Relaxed point defects in Sn3S4 (C2/m)

Each is one defect in a periodic cell, named by the atoms that it adds and removes. Nearby atoms may have rearranged, and its site needn't be the most stable one. Unless it was free, the lattice is the bulk crystal's, which may come from another functional.

Sn in place of one S atom (S31Sn25, charge -4), loosely relaxed in r2SCAN+rVV10:
56
Lattice="2.3287 7.5315 -5.846 2.3287 -7.5315 -5.846 -12.6977 0 -6.7256" pbc="T T T"
Sn -4.86 0 -16.529
Sn -9.239 0 -15.053
Sn -5.738 -1.748 -13.775
Sn -5.738 1.748 -13.775
S -3.418 0 -13.725
S -7.755 -3.462 -13.265
S -7.754 3.461 -13.266
Sn -10.3 -3.777 -12.604
Sn -10.301 3.779 -12.605
Sn -2.729 -1.872 -12.046
Sn -10.186 0 -12.042
Sn -2.729 1.872 -12.046
S -5.458 -5.673 -11.332
S -5.459 5.674 -11.333
S -5.321 -1.866 -11.161
S -5.322 1.867 -11.161
Sn -7.129 0.001 -11.026
S -9.839 -5.779 -10.932
S -9.839 5.781 -10.932
S 2.135 0.001 -10.836
Sn -7.102 -3.782 -10.734
Sn -7.103 3.782 -10.735
S -2.254 -3.798 -10.488
S -9.751 -1.945 -10.528
S -9.747 1.942 -10.527
S -2.256 3.798 -10.487
S -2.161 0 -10.42
Sn 0.461 -1.916 -10.221
Sn 0.462 1.917 -10.22
S -6.706 0 -8.572
Sn -8.461 -1.998 -8.134
Sn -8.46 1.998 -8.133
S -6.085 -4.051 -7.928
S -6.085 4.052 -7.928
S 1.651 -1.926 -7.775
S 1.65 1.926 -7.777
Sn -0.853 -3.798 -7.698
Sn -0.617 0 -7.667
Sn -0.853 3.799 -7.697
S 1.843 -5.679 -7.602
S 1.842 5.682 -7.603
S -10.097 0.001 -7.397
S -2.676 -5.623 -7.169
S -2.676 5.625 -7.167
S -2.44 -1.87 -7.127
S -2.44 1.871 -7.126
Sn -5.166 -1.872 -6.304
Sn -5.166 1.872 -6.304
S -0.199 -3.797 -5.108
S -0.12 0.001 -5.07
S -0.201 3.798 -5.107
Sn -1.9 -1.912 -4.484
S -4.426 0 -4.529
Sn -1.901 1.913 -4.484
Sn -3.477 0.001 -2.081
Sn 0.065 0.001 -0.189

S in place of one Sn atom (S33Sn23, charge +2), loosely relaxed in r2SCAN+rVV10:
56
Lattice="2.3287 7.5315 -5.846 2.3287 -7.5315 -5.846 -12.6977 0 -6.7256" pbc="T T T"
Sn -5.97 -1.873 -13.874
Sn -5.969 1.866 -13.874
S -3.435 -0.005 -13.559
S -7.797 -3.752 -13.457
S -7.796 3.744 -13.456
S -7.742 -0.004 -13.397
Sn 1.49 -0.006 -13.348
Sn -10.266 -0.004 -12.656
Sn -2.907 -1.901 -11.964
Sn -2.907 1.891 -11.965
S -5.544 -5.876 -11.477
S -5.544 5.869 -11.478
S -5.456 -1.975 -11.248
S -5.455 1.968 -11.247
S -9.695 -5.649 -11.013
S -9.722 -1.966 -11.044
S -9.723 1.958 -11.044
S -9.694 5.639 -11.014
Sn -7.411 -3.877 -10.833
S 2.046 -0.005 -10.759
Sn -7.41 3.87 -10.832
Sn -7.064 -0.003 -10.729
S -2.056 -3.802 -10.425
S -2.013 -0.004 -10.361
S -2.057 3.794 -10.425
Sn 0.345 -1.871 -10.333
Sn 0.346 1.859 -10.333
Sn -8.517 -1.861 -8.279
Sn -8.516 1.853 -8.277
S -10.273 -0.003 -8.185
S -5.685 -0.004 -7.916
S -5.906 -3.733 -7.723
S -5.905 3.725 -7.723
Sn -0.95 -3.817 -7.635
Sn -0.803 -0.006 -7.587
Sn -0.95 3.806 -7.637
S 1.541 -1.903 -7.486
S 1.54 1.892 -7.487
S 1.53 -5.708 -7.434
S 1.531 5.698 -7.434
S -2.652 -5.668 -7.077
S -2.563 -1.878 -7.093
S -2.562 1.868 -7.093
S -2.652 5.657 -7.076
Sn -12.342 -0.005 -6.814
Sn -5.063 -1.845 -6.316
Sn -5.059 1.837 -6.316
Sn 2.28 -3.808 -5.911
Sn 2.28 3.798 -5.912
S -0.263 -3.795 -4.945
S -8.879 -0.003 -4.946
S -0.194 -0.007 -4.924
S -0.263 3.785 -4.946
S -4.431 -0.005 -4.646
Sn -1.908 -1.872 -4.444
Sn -1.905 1.86 -4.443

S in place of one Sn atom (S33Sn23, charge +4), loosely relaxed in r2SCAN+rVV10:
56
Lattice="2.3287 7.5315 -5.846 2.3287 -7.5315 -5.846 -12.6977 0 -6.7256" pbc="T T T"
Sn -6.073 -1.839 -13.926
Sn -6.085 1.853 -13.932
S -3.51 -0.002 -13.696
S -7.831 -3.76 -13.424
S -7.827 3.775 -13.425
S -7.798 0.003 -13.314
Sn -10.294 -0.004 -12.529
Sn -2.946 -1.879 -12.067
Sn -2.954 1.875 -12.065
Sn 4.547 -0.001 -11.56
S -5.604 -5.888 -11.313
S -5.439 -1.99 -11.296
S -5.441 1.998 -11.296
S -5.605 5.9 -11.311
S -9.706 -5.628 -10.94
Sn -7.361 -3.872 -10.86
S -9.761 -1.922 -10.918
S -9.764 1.92 -10.917
Sn -7.361 3.889 -10.863
S -9.709 5.627 -10.938
S 2.007 -0.003 -10.783
Sn -6.993 0.005 -10.714
S -2.088 -3.786 -10.503
S -2.116 -0.002 -10.473
S -2.084 3.779 -10.503
Sn 0.265 -1.905 -10.371
Sn 0.257 1.896 -10.374
Sn -8.303 -2.008 -8.281
Sn -8.33 2.021 -8.3
S -5.756 -0.005 -7.895
S -5.893 -3.693 -7.822
S -5.895 3.697 -7.825
Sn -0.872 -3.834 -7.628
Sn -0.729 -0.003 -7.602
Sn -0.878 3.823 -7.63
S -10.059 0.002 -7.504
S 1.553 -5.684 -7.433
S 1.58 -1.872 -7.424
S 1.585 1.867 -7.421
S 1.549 5.681 -7.434
S -2.488 -1.879 -7.158
S -2.494 1.869 -7.158
S -2.629 -5.651 -7.144
S -2.628 5.646 -7.143
Sn -4.937 -1.866 -6.387
Sn -4.951 1.863 -6.388
Sn 2.261 -3.777 -5.832
Sn 2.259 3.776 -5.832
S -9.217 0.009 -5.55
S -0.275 -3.812 -4.961
S -0.206 0.001 -4.952
S -0.276 3.8 -4.962
S -4.359 -0.002 -4.687
Sn -1.88 -1.876 -4.451
Sn -1.898 1.869 -4.46
Sn -3.257 -0.003 -1.744

S in place of one Sn atom (S33Sn23, charge -2), loosely relaxed in r2SCAN+rVV10:
56
Lattice="2.3287 7.5315 -5.846 2.3287 -7.5315 -5.846 -12.6977 0 -6.7256" pbc="T T T"
Sn -6.065 1.838 -13.991
S -3.482 -0.072 -13.752
Sn -5.835 -1.857 -13.74
S -7.763 -3.699 -13.401
S -7.707 -0.049 -13.317
S -7.74 3.814 -13.289
Sn -10.293 3.742 -12.727
Sn -10.274 -3.717 -12.631
Sn -10.328 0.028 -12.595
Sn -2.849 1.861 -12.152
Sn -2.835 -1.871 -12.033
S -5.319 1.822 -11.378
S -5.568 -5.845 -11.297
S -5.333 5.743 -11.329
S -9.759 -5.605 -11.03
S -9.785 -1.856 -10.986
S -5.299 -1.919 -10.991
S 2.118 0.065 -10.964
S -9.79 1.955 -11.029
S -10.131 5.838 -10.928
Sn -7.071 -3.851 -10.698
Sn -7.064 -0.036 -10.673
Sn -6.916 3.795 -10.65
S -2.234 -3.802 -10.457
S -2.156 0.037 -10.496
S -2.191 3.747 -10.515
S -8.197 6.39 -10.518
Sn 0.51 -1.824 -10.285
Sn 0.418 1.923 -10.341
Sn -8.413 -1.785 -7.993
S -10.285 -0.026 -7.958
Sn -8.534 1.82 -8.026
S -5.695 -3.804 -7.926
S -5.695 0.034 -7.865
S -5.758 3.783 -7.831
Sn -0.91 -3.686 -7.7
Sn -0.933 0.057 -7.696
Sn -0.928 3.797 -7.716
S 1.679 -5.541 -7.564
S 1.803 1.868 -7.576
S 1.761 5.656 -7.56
S 1.769 -1.834 -7.524
S -2.601 -5.603 -7.119
S -2.621 -1.834 -7.082
S -2.619 1.929 -7.119
S -2.628 5.671 -7.077
Sn -12.598 0.15 -6.926
Sn -5.263 -1.906 -6.223
Sn -5.471 1.882 -6.126
S -0.202 -3.721 -5.093
S -0.202 0.055 -5.094
S -0.175 3.806 -5.109
S -4.539 0.034 -4.638
Sn -1.98 1.941 -4.558
Sn -1.876 -1.839 -4.474
Sn -3.267 0.034 -1.877

S in place of one Sn atom (S33Sn23, charge -4), loosely relaxed in r2SCAN+rVV10:
56
Lattice="2.3287 7.5315 -5.846 2.3287 -7.5315 -5.846 -12.6977 0 -6.7256" pbc="T T T"
S -7.577 -1.41 -16.572
S -5.715 -0.615 -16.191
Sn -6.152 1.689 -14.58
Sn -5.728 -1.923 -13.853
S -3.504 -0.13 -13.738
S -7.615 3.73 -13.454
S -7.871 -3.754 -13.303
S -7.648 -0.111 -13.344
Sn -10.336 -3.703 -12.551
Sn -10.262 -0.055 -12.632
Sn -10.232 3.67 -12.649
Sn -2.75 -1.908 -12.091
Sn -2.94 1.897 -12.13
S -5.499 -5.798 -11.366
S -5.307 5.764 -11.405
S -5.337 1.872 -11.217
S -5.252 -1.909 -11.1
S -9.616 1.732 -10.993
S -10.095 -5.58 -10.862
S -9.862 -1.875 -10.936
S 2.036 0.062 -10.851
Sn -6.923 3.825 -10.866
Sn -7.075 0.029 -10.757
Sn -6.952 -3.796 -10.72
S -2.215 -3.849 -10.478
S -2.231 0.017 -10.5
S -2.272 3.789 -10.482
Sn 0.421 -1.855 -10.257
Sn 0.274 1.901 -10.305
Sn -8.325 -1.851 -8.077
Sn -8.582 1.866 -8.093
S -5.68 -3.784 -7.957
S -10.234 -0.057 -7.908
S -5.667 0.005 -7.948
S -5.592 3.755 -7.898
Sn -1.074 -3.761 -7.66
Sn -0.832 0.04 -7.641
S 1.797 1.725 -7.556
Sn -0.93 3.798 -7.645
S 1.513 5.967 -7.586
S 1.75 -1.902 -7.524
S 1.688 -5.55 -7.448
S -2.634 -1.823 -7.093
S -2.605 1.889 -7.105
S -2.583 5.706 -7.056
S -2.734 -5.656 -7.04
Sn -12.508 0.135 -6.856
Sn -5.224 -1.894 -6.266
Sn -5.404 1.842 -6.236
S -0.301 -3.744 -5.057
S -0.202 0.058 -5.084
S -0.293 3.769 -5.046
S -4.585 0.03 -4.665
Sn -2.092 1.929 -4.524
Sn -1.877 -1.804 -4.437
Sn -3.016 0.077 -1.753

S in place of one Sn atom (S33Sn23, charge -1, atomic moments summing to 0.7 μB), loosely relaxed in r2SCAN+rVV10:
56
Lattice="2.3287 7.5315 -5.846 2.3287 -7.5315 -5.846 -12.6977 0 -6.7256" pbc="T T T"
Sn -6.045 1.834 -13.967
S -3.56 -0.08 -13.77
Sn -5.864 -1.841 -13.621
S -7.677 -3.672 -13.422
S -7.687 -0.045 -13.283
S -7.738 3.795 -13.32
Sn -10.278 3.711 -12.72
Sn -10.297 -3.693 -12.634
Sn -2.842 1.877 -12.168
Sn -2.788 -1.851 -12.071
S -5.301 1.825 -11.359
S -5.553 -5.869 -11.281
S -5.334 5.734 -11.327
S -5.326 -1.895 -11.056
S -9.701 -5.567 -11.049
S -9.781 -1.853 -10.994
S 2.138 0.069 -10.98
S -9.779 1.926 -11.022
S -10.138 5.822 -10.894
Sn -7.061 -3.884 -10.669
Sn -6.9 3.768 -10.671
Sn -7.107 0.006 -10.636
S -2.24 -3.79 -10.502
S -2.149 0.043 -10.525
S -2.18 3.75 -10.531
Sn 0.421 1.908 -10.362
Sn 0.533 -1.825 -10.301
S -8.235 6.328 -10.341
S -5.707 -3.791 -7.953
Sn -8.405 -1.805 -7.984
Sn -8.494 1.804 -8.003
S -10.254 -0.03 -7.919
S -5.705 0.038 -7.878
S -5.951 3.859 -7.855
Sn -0.906 -3.692 -7.708
Sn -0.963 0.059 -7.709
Sn -0.917 3.784 -7.721
S 1.739 -5.522 -7.571
S 1.818 1.854 -7.579
S 1.776 -1.829 -7.538
S 1.773 5.663 -7.501
S -2.601 -5.613 -7.145
S -2.625 -1.844 -7.084
S -2.647 1.943 -7.131
S -2.621 5.67 -7.118
Sn -12.57 0.167 -6.915
Sn -5.266 -1.902 -6.22
Sn -5.465 1.874 -6.126
Sn 2.312 0.022 -5.859
S -0.197 -3.727 -5.114
S -0.23 0.063 -5.108
S -0.174 3.79 -5.116
S -4.536 0.027 -4.642
Sn -1.997 1.955 -4.563
Sn -1.889 -1.851 -4.489
Sn -3.249 0.031 -1.891
